Relaxed structures from a DFT study of the reaction Cl* + H* → HCl(g) (recombinative desorption) at two bonded surface atoms (Si-Cl and Si-H) on otherwise H-covered Si(110)

They can include metastable forms and reference structures, such as a clean host or a free molecule. Learned potentials proposed many of the starting structures, and made any amorphous part.

A slab (ClH23Si60), relaxed in r2SCAN+rVV10 with the first 24 atoms held:
84
Lattice="11.5311 0 0 0 10.8716 0 0 0 25" pbc="T T F"
H 0 0.499 6
H 3.844 0.499 6
H 7.687 0.499 6
H 1.922 3.578 6
H 5.766 3.578 6
H 9.609 3.578 6
H 0 5.934 6
H 3.844 5.934 6
H 7.687 5.934 6
H 1.922 9.014 6
H 5.766 9.014 6
H 9.609 9.014 6
Si 0 1.359 7.217
Si 3.844 1.359 7.217
Si 7.687 1.359 7.217
Si 1.922 2.718 7.217
Si 5.766 2.718 7.217
Si 9.609 2.718 7.217
Si 0 6.795 7.217
Si 3.844 6.795 7.217
Si 7.687 6.795 7.217
Si 1.922 8.154 7.217
Si 5.766 8.154 7.217
Si 9.609 8.154 7.217
Si 0 0 9.13
Si 3.844 -0.001 9.129
Si 7.686 -0.001 9.129
Si 1.923 4.079 9.129
Si 5.765 4.079 9.131
Si 9.608 4.079 9.129
Si 0 5.433 9.128
Si 3.844 5.436 9.131
Si 7.687 5.436 9.131
Si 1.922 9.513 9.129
Si 5.765 9.512 9.131
Si 9.609 9.513 9.129
Si -0.001 1.368 11.043
Si 3.844 1.362 11.045
Si 7.687 1.362 11.045
Si 1.923 2.722 11.049
Si 9.607 2.723 11.049
Si 0 6.79 11.046
Si 1.92 8.149 11.044
Si 5.765 8.149 11.049
Si 9.61 8.149 11.044
Si 5.765 2.72 11.053
Si 3.843 6.791 11.054
Si 7.687 6.791 11.054
Si -0.001 0.012 12.959
Si 1.922 4.077 12.973
Si 5.765 4.085 12.978
Si 9.608 4.077 12.973
Si -0.001 5.437 12.972
Si 3.839 5.442 12.985
Si 7.691 5.442 12.985
Si 1.912 9.517 12.953
Si 5.765 9.504 12.969
Si 9.617 9.517 12.954
Si 3.842 10.861 12.952
Si 7.688 10.861 12.952
Si 3.83 1.343 14.867
Si 7.7 1.343 14.868
Si -0.001 1.368 14.879
Si 1.923 2.708 14.883
Si 5.765 2.658 14.85
Si 9.606 2.709 14.883
Si -0.001 6.816 14.875
Si 3.83 6.823 14.89
Si 7.7 6.822 14.889
Si 5.765 8.148 14.89
Si 1.914 8.167 14.868
Si 9.615 8.166 14.869
H 3.851 0.478 16.085
H 7.68 0.478 16.086
H 11.53 0.486 16.086
H 1.934 3.576 16.099
H 9.596 3.577 16.099
H 0 5.948 16.092
H 3.786 5.969 16.111
H 7.743 5.967 16.11
H 1.906 9.047 16.076
H 5.765 9.035 16.093
H 9.623 9.046 16.077
Cl 5.763 3.782 16.615
